Relaxed structures: R-3m Sr2NI(10-14) on Pm-3m BaSnO3(110)

2 cells of Sr2NI(10-14) on 3 of BaSnO3(110), with [1-210] along [001]; the film is strained by +3.0% and −2.7% in the plane and +0.2% along its normal. The learned potential PET-MAD placed the film on the substrate, for up to three pairs of terminations. DFT then relaxed up to 6 Å on each side of the interface, with the rest of the substrate held and the rest of the film rigid, and the same atoms of each slab alone.

The interface (21 Ba, 14 I, 14 N, 63 O, 21 Sn and 28 Sr atoms), relaxed in r2SCAN+rVV10:
161
Lattice="4.1233 0 0 0 17.4936 0 0 0 53.76" pbc="T T F"
O 2.063 4.47 6.555
O 2.063 10.302 6.555
O 2.063 16.133 6.555
Ba 0.001 5.684 7.563
Ba 0.001 11.515 7.563
Ba 0.001 17.346 7.563
O 0.001 2.621 7.707
O 0.001 8.452 7.707
O 0.001 14.284 7.707
Sn 2.063 2.974 7.804
Sn 2.063 8.805 7.804
Sn 2.063 14.636 7.804
O 2.062 1.304 9.003
O 2.062 7.136 9.003
O 2.062 12.967 9.003
O 2.058 4.23 9.375
O 2.058 10.061 9.375
O 2.058 15.892 9.375
O 4.123 0.017 10.634
Sn 2.061 5.826 10.638
O 4.123 5.848 10.634
Sn 2.061 11.657 10.638
O 4.123 11.679 10.634
Sn 2.061 17.488 10.638
Ba 4.121 2.889 10.685
Ba 4.121 8.72 10.685
Ba 4.121 14.551 10.685
O 2.062 1.458 12.107
O 2.062 4.373 12.107
O 2.062 7.289 12.107
O 2.062 10.205 12.107
O 2.062 13.12 12.107
O 2.062 16.036 12.107
Ba 0 0 13.565
O 0 2.916 13.565
Sn 2.062 2.916 13.565
Ba 0 5.831 13.565
O 0 8.747 13.565
Sn 2.062 8.747 13.565
Ba 0 11.662 13.565
O 0 14.578 13.565
Sn 2.062 14.578 13.565
O 2.062 1.458 15.023
O 2.062 4.373 15.023
O 2.062 7.289 15.023
O 2.062 10.205 15.023
O 2.062 13.12 15.023
O 2.062 16.036 15.023
O 0 0 16.481
Sn 2.062 0 16.481
Ba 0 2.916 16.481
O 0 5.831 16.481
Sn 2.062 5.831 16.481
Ba 0 8.747 16.481
O 0 11.662 16.481
Sn 2.062 11.662 16.481
Ba 0 14.578 16.481
O 2.062 1.458 17.938
O 2.062 4.373 17.938
O 2.062 7.289 17.938
O 2.062 10.205 17.938
O 2.062 13.12 17.938
O 2.062 16.036 17.938
Ba 0 0 19.396
O 0 2.916 19.396
Sn 2.062 2.916 19.396
Ba 0 5.831 19.396
O 0 8.747 19.396
Sn 2.062 8.747 19.396
Ba 0 11.662 19.396
O 0 14.578 19.396
Sn 2.062 14.578 19.396
O 2.062 1.458 20.854
O 2.062 4.373 20.854
O 2.062 7.289 20.854
O 2.062 10.205 20.854
O 2.062 13.12 20.854
O 2.062 16.036 20.854
O 0 0.002 22.315
Ba 0 2.891 22.263
O 0 5.839 22.316
Sn 2.062 5.822 22.311
Ba 0 8.732 22.265
Sn 2.062 11.672 22.342
Ba 0 14.534 22.329
Sn 2.062 17.47 22.294
O 0 11.657 22.358
O 2.062 15.929 23.647
O 2.062 4.303 23.675
O 2.062 10.096 23.662
O 2.062 1.342 23.854
O 2.062 7.128 23.927
O 2.062 12.994 23.97
O 0 2.715 25.088
Sn 2.062 2.921 25.137
Sn 2.062 8.766 25.143
Ba 0 17.453 25.202
Ba 0 5.646 25.325
O 0 8.469 25.276
O 0.001 14.407 25.289
Sn 2.062 14.719 25.277
Ba 0 11.575 25.392
O 2.062 16.376 26.438
O 2.062 10.168 26.544
O 2.062 4.245 26.572
Sr 2.064 9.04 28.685
Sr 2.064 17.326 28.674
I 0.003 6.206 28.808
I 0.003 14.565 28.839
Sr 2.065 3.298 28.851
N 0.003 1.511 29.02
N 0.003 10.485 29.427
Sr 2.064 12.115 29.541
Sr 0.003 1.755 31.515
Sr 0.003 10.416 31.814
I 2.065 16.508 31.934
N 2.065 3.418 31.997
I 2.065 7.729 31.954
N 2.065 12.181 32.09
Sr 0.003 5.062 32.239
Sr 0.003 13.847 32.334
Sr 2.066 3.416 34.611
Sr 2.066 12.163 34.611
I 0.004 0.737 34.959
N 0.003 5.11 34.955
I 0.004 9.484 34.959
N 0.003 13.857 34.955
Sr 2.062 6.799 35.289
Sr 2.062 15.546 35.289
Sr 0.004 5.15 37.59
Sr 0.004 13.897 37.59
I 2.065 2.471 37.937
N 2.064 6.843 37.933
I 2.065 11.218 37.937
N 2.064 15.59 37.933
Sr 0 8.533 38.268
Sr 0 17.28 38.268
Sr 2.066 6.884 40.568
Sr 2.066 15.63 40.568
I 0.004 4.205 40.916
N 0.003 8.577 40.912
I 0.004 12.951 40.916
N 0.003 17.324 40.912
Sr 2.062 1.52 41.246
Sr 2.062 10.267 41.246
Sr 0.003 8.605 43.578
Sr 0.003 17.351 43.578
N 2.059 1.515 43.86
I 2.061 5.973 43.908
N 2.059 10.261 43.86
I 2.061 14.72 43.908
Sr 4.115 3.248 44.117
Sr 4.115 11.995 44.117
Sr 2.056 1.623 46.468
Sr 2.056 10.369 46.468
N 4.117 3.391 46.567
N 4.117 12.138 46.567
Sr 2.056 4.889 47.041
Sr 2.056 13.636 47.041
I 4.117 7.724 47.221
I 4.117 16.471 47.221

The strained slab of R-3m Sr2NI(10-14) alone (14 I, 14 N and 28 Sr atoms), relaxed in r2SCAN+rVV10:
56
Lattice="4.1233 0 0 0 17.4936 0 0 0 32" pbc="T T F"
I 0.004 5.918 6.655
I 0.006 14.665 6.654
Sr 2.069 0.018 6.878
Sr 2.066 8.766 6.877
N 0.006 1.512 7.384
N 0.004 10.259 7.384
Sr 2.066 3.273 7.483
Sr 2.068 12.02 7.483
Sr 0.006 1.625 9.819
Sr 0.005 10.372 9.819
I 2.067 7.645 9.994
I 2.067 16.391 9.994
N 2.067 3.368 10.083
N 2.067 12.115 10.083
Sr 0.005 5.014 10.38
Sr 0.005 13.761 10.38
Sr 2.068 3.352 12.684
Sr 2.068 12.099 12.684
I 0.006 0.673 13.031
N 0.005 5.046 13.027
I 0.006 9.42 13.031
N 0.005 13.793 13.027
Sr 2.064 6.735 13.362
Sr 2.064 15.482 13.362
Sr 0.006 5.086 15.662
Sr 0.006 13.833 15.662
I 2.067 2.407 16.01
N 2.066 6.779 16.006
I 2.067 11.154 16.01
N 2.066 15.526 16.006
Sr 0.002 8.469 16.341
Sr 0.002 17.216 16.341
Sr 2.068 6.82 18.641
Sr 2.068 15.566 18.641
I 0.006 4.141 18.988
N 0.005 8.513 18.984
I 0.006 12.887 18.988
N 0.005 17.26 18.984
Sr 2.064 1.456 19.319
Sr 2.064 10.203 19.319
Sr 0.005 8.541 21.651
Sr 0.005 17.287 21.651
N 2.061 1.451 21.933
N 2.061 10.197 21.933
I 2.063 5.909 21.981
I 2.063 14.656 21.981
Sr 4.117 3.184 22.19
Sr 4.117 11.931 22.19
Sr 2.058 1.558 24.541
Sr 2.058 10.305 24.541
N 4.119 3.327 24.64
N 4.119 12.074 24.64
Sr 2.058 4.825 25.113
Sr 2.058 13.572 25.113
I 4.12 7.66 25.294
I 4.12 16.407 25.294
